Relaxed crystal structures

LiBeSb (P63mc), relaxed in PBEsol:
{"group": "P6_3mc", "cell": {"a": 4.131, "c": 6.691}, "sites": [["Li", "2a", 0, 0, 0.46], ["Be", "2b", "1/3", "2/3", 0.6086], ["Sb", "2b", "1/3", "2/3", 0.2248]]}

LiBeSb (F-43m), relaxed in PBEsol:
{"group": "F-43m", "cell": {"a": 5.832}, "sites": [["Li", "4b", 0.5, 0.5, 0.5], ["Be", "4c", 0.25, 0.25, 0.25], ["Sb", "4a", 0, 0, 0]]}

Li3ScSb2 (P-3m1), relaxed in r2SCAN:
{"group": "P-3m1", "cell": {"a": 4.463, "c": 6.873}, "sites": [["Li", "1a", 0, 0, 0], ["Li", "2d", "1/3", "2/3", 0.1552], ["Sc", "1b", 0, 0, 0.5], ["Sb", "2d", "1/3", "2/3", 0.7362]]}

Li2ScCuSb2 (P3m1), relaxed in r2SCAN:
{"group": "P3m1", "cell": {"a": 4.354, "c": 6.855}, "sites": [["Li", "1a", 0, 0, 0.01], ["Cu", "1b", "1/3", "2/3", 0.1414], ["Li", "1c", "2/3", "1/3", 0.8593], ["Sc", "1a", 0, 0, 0.5049], ["Sb", "1b", "1/3", "2/3", 0.7475], ["Sb", "1c", "2/3", "1/3", 0.2664]]}

Li2CuBSb2 (P-4m2), relaxed in r2SCAN:
{"group": "P-4m2", "cell": {"a": 4.104, "c": 5.864}, "sites": [["B", "1a", 0, 0, 0], ["Cu", "1c", 0.5, 0.5, 0.5], ["Sb", "2g", 0, 0.5, 0.2419], ["Li", "2g", 0, 0.5, 0.7541]]}
